Relaxed crystal structures

YBO3 (P21), relaxed in r2SCAN:
{"group": "P2_1", "cell": {"a": 5.917, "b": 4.091, "c": 4.642, "beta": 110.22}, "sites": [["Y", "2a", 0.2588, 0.02, 0.547], ["B", "2a", 0.8607, 0.0835, -0.0035], ["O", "2a", 0.0987, -0.0572, 0.0005], ["O", "2a", 0.8353, 0.0104, 0.2912], ["O", "2a", 0.6534, 0.0034, 0.7308]]}

ScBO3 (P-1), relaxed in r2SCAN:
{"group": "P-1", "cell": {"a": 6.989, "b": 4.165, "c": 4.371, "alpha": 85.69, "beta": 107.53, "gamma": 128.62}, "sites": [["Sc", "2i", 0.2516, 0.5675, 0.544], ["B", "2i", 0.1549, 0.0014, -0.0031], ["O", "2i", 0.1323, 0.3358, -0.0026], ["O", "2i", 0.3643, 0.081, 0.2603], ["O", "2i", 0.8457, 0.0813, 0.3163]]}
